Relaxed structures: amorphous As5Se80S15

A learned potential made each cell by melting and quenching, and DFT then relaxed it at 0 K.

A cell of the glass, with its volume free (As4S15Se78), relaxed in r2SCAN+rVV10:
97
Lattice="14.3664 0 0 0 14.3664 0 0 0 14.3664" pbc="T T T"
Se 3.702 10.869 0.015
Se 5.324 12.544 0.023
Se 8.204 7.793 0.242
Se 6.614 1.576 0.469
Se 10.87 10.34 0.537
Se 3.121 0.659 0.778
Se 14.111 3.557 0.841
S 8.783 1.564 0.863
Se 4.076 4.013 1.083
Se 9.846 4.884 1.545
Se 4.308 6.266 1.631
As 11.947 8.402 1.637
Se 1.031 9.924 1.839
Se 7.179 8.934 2.092
Se 5.595 2.671 2.346
Se 1.474 1.241 2.426
Se 5.721 12.951 2.448
Se 13.382 5.173 2.468
Se 1.256 12.138 2.526
Se 8.863 13 2.59
Se 10.946 14.159 2.726
Se 2.272 6.453 2.904
Se 11.424 4.056 3.074
S 12.383 12.557 3.135
Se 13.621 9.166 3.193
Se 9.013 9.275 3.502
Se 4.719 11.185 3.502
Se 2.774 8.207 4.343
S 2.523 1.296 4.389
Se 2.69 12.039 4.372
Se 9.163 7.176 4.642
Se 8.507 12.458 4.819
S 13.273 1.554 4.865
Se 4.138 4.264 4.892
As 11.531 6.946 5.057
S 2.235 3.134 5.151
Se 12.525 12.485 5.322
S 7.851 0.228 5.35
Se 14.19 14.104 5.748
As 5.535 2.595 5.942
Se 7.385 4.134 5.985
S 11.74 2.117 6.068
Se 5.979 7.62 6.157
Se 11.654 9.064 6.19
As 3.594 7.274 6.443
Se 14.044 9.066 6.722
Se 10.724 5.468 6.841
Se 12.385 3.909 7.298
Se 2.796 9.393 7.288
Se 7.633 0.31 7.498
Se 6.716 5.834 7.472
Se 8.346 10.154 7.741
Se 10.104 11.779 7.695
S 2.619 14.198 7.679
Se 6.38 11.36 7.753
Se 14.131 10.97 8.049
S 4.494 0.311 8.237
Se 4.659 2.538 8.187
Se 2.065 4.722 8.355
Se 9.47 1.505 8.517
S 0.768 2.968 8.551
Se 0.813 6.515 9.229
Se 8.478 3.416 9.339
Se 9.723 7.193 9.474
Se 1.421 14.098 9.57
Se 3.006 9.02 9.654
Se 11.205 12.167 9.711
Se 12.882 10.507 9.997
Se 5.983 11.383 10.133
Se 3.667 11.205 10.208
Se 1.622 1.922 10.34
Se 11.792 7.007 10.605
S 6.862 0.69 10.981
Se 11.436 2.09 10.981
Se 8.22 7.912 11.098
Se 8.706 13.816 11.192
Se 7.494 2.708 11.455
S 12.93 3.71 11.532
Se 12.635 0.243 11.581
Se 0.835 6.399 11.598
Se 9.086 10.075 11.58
Se 11.714 5.334 12.291
S 3.93 5.819 12.305
S 5.859 6.189 12.285
Se 2.605 7.704 12.571
Se 11.327 9.012 12.935
Se 0.994 12.796 12.927
Se 7.337 10.932 13.149
Se 8.703 12.848 13.333
Se 1.57 0.627 13.397
Se 12.139 14.317 13.94
Se 13.357 8.031 14.132
Se 4.849 8.894 14.122
Se 13.236 12.271 14.06
Se 9.834 3.222 14.232
S 1.3 4.451 14.178
Se 6.976 5.838 14.322

A cell of the glass, with its volume free (As6S15Se81), relaxed in r2SCAN+rVV10:
102
Lattice="14.5937 0 0 0 14.5937 0 0 0 14.5937" pbc="T T T"
Se 4.95 7.536 0.002
Se 6.296 5.603 0.224
S 12.657 6.112 0.529
Se 9.429 7.433 0.685
Se 14.011 2.846 0.764
Se 4.444 11.721 0.892
Se 2.306 9.052 1.184
Se 12.621 9.414 1.366
Se 14.072 11.217 1.357
Se 2.69 5.361 1.689
Se 1.036 7.046 1.661
Se 6.744 14.288 1.653
Se 0.811 14.48 1.663
Se 8.791 0.858 1.799
Se 11.009 6.116 1.944
Se 12.266 1.979 2.161
Se 7.967 7.822 2.405
Se 6.756 5.72 2.492
S 1.304 10.488 2.462
Se 8.46 11.184 2.551
As 13.35 14.545 2.943
Se 11.527 9.481 3.499
Se 10.571 11.575 3.623
Se 8.634 2.255 3.69
As 7.293 13.034 3.654
As 1.866 14.477 3.892
S 2.956 1.916 4
S 4.9 1.409 4.108
Se 5.125 12.095 4.078
S 14.557 0.77 4.734
Se 2.988 6.58 4.76
Se 14.229 11.325 4.919
Se 10.205 1.192 5.118
Se 8.851 6.11 5.193
Se 7.039 9.382 5.226
Se 14.174 5.538 5.258
Se 11.751 2.929 5.376
S 4.947 6.492 5.852
Se 12.758 12.731 5.965
S 5.038 1.039 6.231
Se 8.873 8.299 6.169
S 5.375 4.585 6.361
As 1.715 5.276 6.366
Se 1.65 11.228 6.386
As 5.133 12.068 6.553
Se 7.048 0.475 6.678
Se 5.247 9.688 6.799
Se 8.73 4.495 6.883
Se 7.43 12.645 6.897
Se 12.928 6.701 6.978
Se 11.111 11.404 7.071
Se 14.565 8.338 7.285
Se 10.966 3.966 7.369
Se 1.56 0.208 7.472
Se 0.931 12.575 8.064
Se 1.553 6.852 8.19
Se 4.423 4.292 8.384
S 3.236 0.581 8.831
Se 8.121 9.726 9.067
Se 8.3 1.567 9.222
S 11.518 11.726 9.21
Se 11.271 7.718 9.434
Se 1.226 3.154 9.501
Se 10.912 13.819 9.601
Se 13.035 0.252 9.888
Se 5.923 4.838 10.093
Se 5.597 12.206 10.1
Se 8.129 7.685 10.172
Se 6.191 1.436 10.405
Se 12.824 4.597 10.421
S 9.723 4.352 10.541
Se 5.819 7.154 10.515
Se 3.762 10.725 10.52
As 1.896 1.04 10.657
S 9.748 2.349 10.7
Se 7.551 11.211 10.86
Se 2.236 12.426 10.99
Se 12.379 6.804 11.172
Se 13.825 10.519 11.221
Se 0.43 4.317 11.334
Se 0.671 7.304 11.365
S 12.994 1.066 11.925
Se 3.419 1.727 12.232
Se 10.364 9.657 12.219
S 6.882 0.666 12.335
S 12.099 11.143 12.329
Se 3.253 4.772 12.472
Se 8.955 5.16 12.582
Se 2.797 7.066 12.667
Se 0.376 9.174 12.79
Se 6.022 9.083 13.173
Se 1.809 12.603 13.292
Se 13.199 14.011 13.399
Se 9.425 12.92 13.496
Se 6.703 2.4 13.667
Se 8.89 3.288 13.95
Se 12.659 4.185 14.02
Se 9.616 10.666 14.221
Se 3.724 13.58 14.21
Se 2.283 3.887 14.52
Se 6.465 10.942 14.57
Se 11.162 14.078 14.576

A cell of the glass, with its volume free (As4S15Se79), relaxed in r2SCAN+rVV10:
98
Lattice="14.3216 0 0 0 14.3216 0 0 0 14.3216" pbc="T T T"
S 14.166 7.236 0.126
Se 7.841 11.898 0.131
Se 8.326 2.028 0.233
Se 8.855 7.685 0.17
Se 9.162 4.244 0.375
Se 2.968 9.595 0.658
Se 1.934 1.135 0.801
Se 11.549 9.381 0.823
Se 3.784 7.391 0.97
As 13.93 9.364 1.019
Se 1.244 13.202 1.143
Se 9.982 0.75 1.239
Se 12.978 3.456 1.284
Se 11.326 11.625 1.469
Se 7.219 8.24 1.74
Se 0.89 3.082 1.761
S 4.106 10.716 2.175
Se 2.321 6.133 2.275
Se 4.429 0.302 2.775
Se 4.586 2.797 2.768
Se 6.862 6.197 2.897
S 12.79 7.013 3.255
Se 14.243 8.734 3.31
Se 13.464 0.135 3.402
S 7.687 13.561 3.389
Se 7.557 11.348 3.453
Se 12.506 3.372 3.772
Se 10.876 11.78 3.752
S 8.946 2.651 4.141
Se 2.905 10.438 4.054
Se 10.401 4.283 4.281
S 5.931 14.173 4.267
As 13.136 12.256 4.442
S 5.729 3.197 4.479
Se 3.278 6.193 4.454
Se 1.933 12.477 4.543
S 7.982 6.516 4.751
Se 12.148 1.074 5.135
Se 12.444 6.624 5.37
Se 2.315 2.622 5.523
S 8.113 10.867 5.536
Se 5.296 8.76 5.612
Se 1.577 6.5 5.985
Se 10.835 8.153 6.102
Se 8.935 1.733 6.159
Se 3.38 13.539 6.186
Se 4.332 3.295 6.4
Se 6.516 6.908 6.389
Se 12.276 10.006 6.535
Se 12.346 13.263 6.467
S 1.941 0.75 6.707
Se 1.581 8.832 6.718
Se 6.231 10.648 6.666
Se 7.573 3.148 7.507
Se 6.069 0.124 7.853
Se 13.949 9.097 7.937
Se 11.745 2.439 8.223
Se 8.854 4.941 8.182
Se 10.004 11.309 8.426
Se 13.432 5.693 8.544
Se 0.633 12.59 8.492
Se 13.859 3.399 8.723
S 7.998 14.152 8.832
Se 4.391 7.731 8.874
Se 2.651 11.528 8.902
Se 2.961 4.317 9.085
Se 9.035 7.987 9.518
Se 4.65 0.721 9.701
Se 4.805 5.559 9.654
Se 8.103 12.124 9.703
S 0.828 0.098 9.773
Se 10.623 9.682 9.954
Se 10.506 2.237 10.184
Se 12.355 6.245 10.629
Se 9.646 4.384 10.683
Se 2.07 10.003 10.678
Se 4.21 9.107 10.811
As 13.23 14.165 10.886
Se 1.515 4.346 11.117
Se 7.383 8.394 11.132
S 13.344 8.086 11.343
As 6.321 1.191 11.389
Se 5.025 12.5 11.98
Se 6.254 3.526 12.129
Se 1.619 2.181 12.206
Se 9.895 13.4 12.16
Se 13.612 12.187 12.304
Se 13.672 1.723 12.418
S 0.597 7.7 12.608
Se 2.984 5.446 12.723
Se 7.631 6.7 12.727
S 9.389 11.414 12.961
Se 4.894 0.274 13.085
Se 10.843 4.394 13.114
Se 1.412 12.47 13.238
Se 4.377 3.789 13.554
Se 5.829 11.036 13.654
Se 11.357 0.034 13.77

A cell of the glass, with its volume free (As6S15Se81), relaxed in r2SCAN+rVV10:
102
Lattice="14.6558 0 0 0 14.6558 0 0 0 14.6558" pbc="T T T"
S 3.335 0.751 0.136
Se 12.879 4.71 0.096
Se 14.448 8.065 0.072
Se 6.799 14.49 0.363
As 7.256 8.695 0.475
Se 12.419 10.677 0.71
Se 6.149 10.81 0.866
Se 1.654 10.906 1.131
Se 12.578 14.316 1.311
Se 3.245 5.715 1.424
Se 8.504 13.378 1.54
Se 9.327 9.194 1.631
Se 9.562 4.557 1.713
Se 12.753 3.27 2.034
Se 9.386 0.863 2.206
S 0.026 7.224 2.185
Se 0.085 14.404 2.161
Se 11.775 12.312 2.255
Se 4.088 7.701 2.374
Se 3.266 11.972 2.427
Se 6.417 7.632 2.482
S 0.176 3.405 2.652
Se 4.195 3.997 2.771
Se 12.66 6.905 2.953
Se 7.934 3.676 3.074
Se 5.354 14.474 3.324
S 12.007 8.794 3.938
Se 10.788 0.422 4.025
Se 6.785 12.855 4.279
As 14.444 0.685 4.377
Se 0.192 4.807 4.433
S 5.746 1.63 4.485
Se 2.346 12.57 4.511
Se 7.277 5.384 4.609
Se 2.138 0.252 4.693
Se 1.829 8.761 4.673
Se 3.802 4.674 4.955
Se 0.112 10.333 5.105
Se 8.947 10.388 5.2
Se 1.795 3.619 5.639
Se 5.367 9.859 5.579
Se 13.465 13.431 5.565
S 13.052 9.023 5.669
As 9.286 0.92 5.849
Se 10.472 11.845 6.116
Se 5.661 12.128 6.223
Se 8.794 8.143 6.386
Se 3.366 9.011 6.444
Se 4.759 1.213 6.462
Se 8.044 4.63 6.691
Se 11.156 4.099 7.157
Se 13.45 4.427 7.308
Se 9.39 13.559 7.305
Se 10.913 1.705 7.446
Se 10.609 7.552 7.489
Se 13.955 14.159 7.705
S 6.42 1.831 7.776
S 6.333 3.858 7.871
S 1.148 12.851 8.077
Se 6.948 8.346 8.156
Se 2.451 5.876 8.285
Se 2.95 3.9 9.277
Se 3.509 0.683 9.46
Se 7.52 6.538 9.475
Se 11.487 11.422 9.487
Se 6.563 11.664 9.535
S 6.652 13.866 9.457
Se 13.944 4.604 9.656
S 9.77 10.038 9.708
Se 1.882 13.609 9.947
Se 0.764 2.908 10.015
Se 2.245 7.409 10.131
S 5.229 0.031 10.698
Se 10.609 0.081 10.717
Se 9.365 2.108 10.68
Se 8.262 10.946 11.027
Se 10.465 5.876 11.159
Se 5.564 8.625 11.213
S 8.572 6.959 11.383
Se 4.08 6.852 11.473
Se 12.266 11.546 11.687
Se 12.056 7.449 11.916
Se 13.95 9.912 11.921
Se 1.21 11.241 12.11
Se 6.684 3.359 12.187
Se 4.354 10.28 12.494
Se 13.248 1.524 12.647
Se 1.198 5.291 12.556
S 11.531 0.146 12.715
Se 7.655 14.358 12.833
As 8.497 1.969 12.93
Se 11.92 3.479 13.042
S 5.973 11.407 13.405
Se 3.035 13.593 13.511
Se 3.382 2.531 13.554
Se 1.75 7.347 13.711
Se 11.079 7.801 14.04
Se 1.226 3.558 14.097
As 0.917 12.589 14.13
Se 6.4 4.559 14.224
As 10.326 10.08 14.262
Se 8.402 5.685 14.526

A cell of the glass, with its volume free (As4S15Se79), relaxed in r2SCAN+rVV10:
98
Lattice="14.4116 0 0 0 14.4116 0 0 0 14.4116" pbc="T T T"
Se 10.039 8.482 0.091
Se 13.291 0.833 0.191
S 2.442 10.377 0.242
Se 7.312 1.877 0.356
Se 11.337 4.88 0.41
Se 13.318 10.682 0.649
Se 1.914 13.601 0.758
S 6.102 9.919 1.007
Se 9.633 2.111 1.075
Se 11.708 7.029 1.172
Se 3.407 0.891 1.262
Se 0.765 9.452 1.387
S 3.231 11.845 1.364
Se 6.222 3.621 1.475
Se 7.251 13.224 1.784
As 9.514 4.338 1.916
Se 7.885 10.906 1.865
Se 13.89 2.323 1.969
Se 12.924 12.305 2.32
S 1.852 6.077 2.502
Se 5.449 6.624 2.773
Se 3.31 7.665 2.803
Se 10.995 11.539 3.389
S 14.237 1.041 3.734
Se 7.921 14.32 3.731
Se 6.005 2.967 3.753
S 1.783 0.438 3.977
Se 3.726 3.54 4.052
Se 10.459 4.014 4.136
Se 10.358 7.147 4.056
Se 13.526 4.937 4.208
Se 10.888 1.653 4.362
S 1.2 5.538 4.448
S 5.56 10.4 4.38
Se 12.601 7.199 4.612
Se 6.008 0.147 5.049
Se 5.979 6.228 5.039
Se 1.054 11.291 5.228
Se 11.599 10.335 5.305
Se 2.768 1.858 5.373
Se 7.394 11.207 5.409
S 7.375 7.926 5.485
Se 0.842 9.093 5.846
Se 4.272 9.932 6.074
Se 9.225 7.093 6.233
Se 3.097 11.916 6.355
Se 11.716 1.855 6.536
Se 6.492 12.875 6.713
Se 12.079 12.069 6.831
Se 9.887 12.87 6.979
As 14.404 5.902 7.683
Se 9.802 1.597 7.846
S 14.06 9.066 7.767
Se 4.713 3.417 8.031
Se 6.006 5.441 8.142
Se 12.082 5.901 8.178
Se 9.065 3.825 8.507
Se 4.054 6.74 8.508
Se 3.245 0.228 8.645
Se 6.281 1.786 8.584
Se 0.817 3.802 8.595
S 1.09 14.115 8.56
Se 6.947 8.676 8.772
Se 9.033 11.849 8.944
Se 0.843 12.004 9.099
Se 0.716 7.74 9.155
Se 13.495 2.664 9.657
Se 3.567 9.928 9.873
S 8.202 13.55 10.027
As 5.108 8.069 10.248
Se 8.642 8.8 10.407
Se 5.107 11.625 10.423
Se 11.96 5.556 10.504
Se 8.787 3.448 10.732
Se 6.694 2.083 10.84
Se 3.62 0.378 10.95
S 2.785 2.462 11.149
Se 9.722 0.038 11.415
Se 0.617 12 11.453
Se 8.492 6.727 11.55
Se 11.59 7.512 11.735
Se 11.323 11.412 11.68
Se 13.007 13.109 11.733
Se 13.689 3.258 11.922
Se 1.558 5.785 11.994
Se 5.392 4.589 12.464
Se 3.122 7.465 12.495
S 13.56 8.185 12.52
Se 4.855 11.967 12.7
Se 0.446 1.454 12.964
As 3.529 3.154 13.184
Se 6.287 10.082 13.253
Se 9.022 13.687 13.445
Se 14.332 6.435 13.586
Se 10.329 11.572 13.725
S 4.541 1.168 13.757
Se 8.158 7.302 13.843
Se 4.642 6.307 13.885

A cell of the glass, with its volume free (As6S15Se81), relaxed in r2SCAN+rVV10:
102
Lattice="14.4633 0 0 0 14.4633 0 0 0 14.4633" pbc="T T T"
As 1.109 2.697 0.669
Se 10.64 7.069 0.837
Se 2.582 5.764 0.937
Se 5.17 9.772 0.872
Se 6.948 11.28 0.997
Se 10.747 0.375 1.07
Se 11.883 2.422 1.114
Se 5.363 1.327 1.451
Se 1.644 9.443 1.695
Se 8.747 4.75 2.133
S 10.999 11.004 2.097
Se 1.405 7.185 2.435
Se 0.636 13.886 2.412
Se 12.244 6.999 2.608
Se 4.698 13.852 2.616
Se 5.719 3.011 3.041
Se 6.579 12.515 2.979
Se 12.952 11.011 3.142
Se 5.057 6.407 3.19
S 7.91 3.012 3.287
Se 2.997 10.441 3.315
Se 13.694 3.682 3.578
Se 9.565 10.269 3.609
Se 13.11 13.333 3.624
Se 1.784 0.87 3.855
Se 5.538 8.435 4.081
Se 10.924 6.265 4.39
Se 11.071 1.682 4.606
S 13.253 1.818 4.72
Se 3.615 5.293 4.92
Se 1.299 10.894 4.977
Se 0.209 5.077 5.19
Se 7.637 8.035 5.236
Se 9.347 11.965 5.234
Se 0.348 8.798 5.255
Se 2.941 14.17 5.549
Se 10.894 8.206 5.835
Se 8.675 0.716 6.149
Se 5.55 2.899 6.329
S 3.537 6.873 6.401
S 12.901 4.981 6.598
As 10.081 2.611 6.656
Se 1.484 7.542 6.92
Se 12.66 12.463 6.928
Se 7.384 9.403 7.058
Se 10.62 11.214 7.091
Se 6.569 0.938 7.193
S 1.017 2.127 7.377
Se 1.462 14.427 7.422
Se 4.023 10.278 7.52
Se 4.98 12.408 7.459
Se 7.93 5.155 7.859
Se 10.88 7.334 8.009
Se 5.67 4.427 8.071
Se 2.51 3.485 8.248
S 11.444 1.76 8.306
Se 1.943 10.983 8.34
Se 13.753 5.179 8.579
Se 12.997 7.579 9.022
Se 6.771 8.041 8.972
Se 12.776 13.192 9.137
Se 4.236 0.702 9.667
Se 11.358 3.47 9.701
S 12.032 9.999 9.839
As 4.863 12.86 9.856
Se 8.463 5.411 10.126
S 13.502 11.331 10.142
Se 7.929 14.234 10.218
As 6.383 1.654 10.286
Se 6.744 9.955 10.314
Se 9.061 10.431 10.337
Se 1.738 4.142 10.435
Se 2.736 11.803 10.412
S 4.538 6.297 10.587
Se 3.099 7.951 10.727
Se 9.178 3.283 10.803
Se 3.743 4.447 11.565
Se 12.639 2.474 11.832
S 11.642 0.554 11.937
Se 12.273 6.513 11.961
As 7.368 12.733 12.01
Se 9.882 8.951 12.067
Se 14.254 7.791 12.461
Se 0.497 12.951 12.546
Se 6.242 1.792 12.687
Se 6.643 7.389 12.677
Se 2.817 8.703 12.945
Se 5.681 14.037 13.14
Se 2.197 1.688 13.206
Se 9.426 12.89 13.303
As 9.784 0.777 13.354
Se 4.042 10.665 13.389
S 12.475 10.891 13.53
Se 8.168 8.961 13.638
Se 2.291 13.848 13.732
Se 11.573 5.401 13.909
S 0.979 4.767 14.212
Se 6.177 5.726 14.249
S 13.402 12.544 14.157
S 13.611 1.857 14.262
Se 13.54 9.04 14.289
Se 8.052 4.283 14.408
